Relaxed structures: R3m Sb2TeSe2(0001) on F-43m ZnTe(110)

11 cells of Sb2TeSe2(0001) on 6 of ZnTe(110), with [41-50] along [1-1-1]; the film is strained by +1.9% and −4.4% in the plane and +1.8% along its normal. The learned potential PET-MAD placed the film on the substrate, for up to three pairs of terminations. DFT then relaxed up to 6 Å on each side of the interface, with the rest of the substrate held and the rest of the film rigid, and the same atoms of each slab alone.

The strained slab of R3m Sb2TeSe2(0001) alone (66 Sb, 66 Se and 33 Te atoms), relaxed in r2SCAN+rVV10:
165
Lattice="8.606 6.0853 0 -8.606 12.1707 0 0 0 40.32" pbc="T T F"
Te 0.552 3.583 6.549
Te 4.463 4.689 6.549
Te -2.578 6.349 6.55
Te 1.333 7.455 6.549
Te 5.246 8.562 6.549
Te -5.708 9.116 6.55
Te -1.796 10.222 6.55
Te 2.116 11.328 6.549
Te -4.925 12.987 6.55
Te -1.014 14.094 6.549
Te -0.231 17.967 6.549
Sb 1.386 1.392 8.335
Sb -1.743 4.157 8.335
Sb 2.168 5.264 8.335
Sb 6.08 6.371 8.334
Sb -4.873 6.924 8.335
Sb -0.961 8.03 8.335
Sb 2.951 9.136 8.334
Sb -4.09 10.797 8.335
Sb -0.179 11.903 8.334
Sb -3.308 14.669 8.335
Sb 0.603 15.775 8.334
Se -0.906 1.964 10.191
Se 3.006 3.07 10.191
Se -0.123 5.836 10.191
Se 3.788 6.943 10.191
Se -3.253 8.602 10.191
Se 0.659 9.709 10.191
Se 4.571 10.815 10.191
Se -6.383 11.368 10.191
Se -2.47 12.475 10.191
Se 1.441 13.581 10.191
Se -1.688 16.347 10.191
Sb 0.762 3.651 12.044
Sb 4.673 4.757 12.044
Sb -2.368 6.417 12.044
Sb 1.544 7.523 12.044
Sb 5.456 8.63 12.044
Sb -5.497 9.183 12.044
Sb -1.585 10.29 12.044
Sb 2.326 11.396 12.044
Sb -4.715 13.056 12.044
Sb -0.803 14.162 12.044
Sb -0.021 18.035 12.044
Se 1.549 1.446 13.576
Se -1.581 4.212 13.576
Se 2.331 5.319 13.576
Se 6.243 6.425 13.576
Se -4.71 6.978 13.576
Se -0.798 8.085 13.576
Se 3.114 9.191 13.576
Se -3.928 10.851 13.576
Se -0.016 11.957 13.576
Se -3.145 14.723 13.576
Se 0.766 15.83 13.576
Te -0.907 1.959 16.638
Te 3.005 3.065 16.638
Te -0.125 5.831 16.638
Te 3.787 6.938 16.638
Te -3.254 8.597 16.638
Te 0.658 9.704 16.638
Te 4.57 10.81 16.638
Te -6.383 11.363 16.638
Te -2.472 12.47 16.638
Te 1.44 13.576 16.638
Te -1.689 16.342 16.638
Sb 0.696 3.63 18.43
Sb 4.608 4.737 18.43
Sb -2.433 6.396 18.43
Sb 1.479 7.503 18.43
Sb 5.391 8.609 18.43
Sb -5.562 9.162 18.43
Sb -1.651 10.269 18.43
Sb 2.261 11.375 18.43
Sb -4.78 13.035 18.43
Sb -0.868 14.142 18.43
Sb -0.086 18.014 18.43
Se 1.498 1.429 20.308
Se -1.632 4.195 20.308
Se 2.28 5.301 20.308
Se 6.192 6.408 20.308
Se -4.761 6.961 20.308
Se -0.849 8.067 20.308
Se 3.062 9.174 20.308
Se -3.979 10.833 20.308
Se -0.067 11.94 20.308
Se -3.197 14.706 20.308
Se 0.715 15.812 20.308
Sb -0.803 1.991 22.139
Sb 3.109 3.098 22.139
Sb -0.021 5.864 22.139
Sb 3.891 6.97 22.139
Sb -3.15 8.63 22.139
Sb 0.762 9.736 22.139
Sb 4.673 10.843 22.139
Sb -6.28 11.396 22.139
Sb -2.368 12.502 22.139
Sb 1.544 13.609 22.139
Sb -1.586 16.375 22.139
Se 0.767 3.659 23.671
Se 4.678 4.765 23.671
Se -2.363 6.425 23.671
Se 1.549 7.531 23.671
Se 5.461 8.638 23.671
Se -5.492 9.191 23.671
Se -1.581 10.297 23.671
Se 2.331 11.404 23.671
Se -4.71 13.064 23.671
Se -0.798 14.17 23.671
Se -0.016 18.043 23.671
Te 1.44 1.405 26.733
Te -1.689 4.172 26.733
Te 2.223 5.278 26.733
Te 6.134 6.384 26.733
Te -4.819 6.938 26.733
Te -0.907 8.044 26.733
Te 3.005 9.15 26.733
Te -4.036 10.81 26.733
Te -0.125 11.916 26.733
Te -3.254 14.683 26.733
Te 0.658 15.789 26.733
Sb -0.868 1.971 28.525
Sb 3.044 3.077 28.525
Sb -0.086 5.843 28.525
Sb 3.826 6.95 28.525
Sb -3.215 8.609 28.525
Sb 0.697 9.716 28.525
Sb 4.608 10.822 28.525
Sb -6.345 11.375 28.525
Sb -2.433 12.482 28.525
Sb 1.479 13.588 28.525
Sb -1.651 16.354 28.525
Se 0.765 3.66 30.395
Se 4.677 4.767 30.395
Se -2.364 6.426 30.395
Se 1.548 7.533 30.395
Se 5.459 8.639 30.395
Se -5.494 9.192 30.395
Se -1.582 10.299 30.395
Se 2.33 11.405 30.395
Se -4.711 13.065 30.395
Se -0.8 14.171 30.395
Se -0.017 18.044 30.395
Sb 1.624 1.467 32.25
Sb -1.505 4.233 32.25
Sb 2.406 5.34 32.25
Sb 6.318 6.446 32.25
Sb -4.635 6.999 32.25
Sb -0.723 8.106 32.25
Sb 3.189 9.212 32.25
Sb -3.853 10.872 32.25
Sb 0.059 11.978 32.25
Sb -3.07 14.744 32.25
Sb 0.842 15.851 32.25
Se -0.709 2.033 33.772
Se 3.203 3.139 33.772
Se 0.073 5.905 33.772
Se 3.985 7.012 33.772
Se -3.056 8.671 33.772
Se 0.856 9.778 33.772
Se 4.768 10.884 33.772
Se -6.186 11.438 33.772
Se -2.274 12.544 33.772
Se 1.638 13.65 33.772
Se -1.491 16.416 33.772
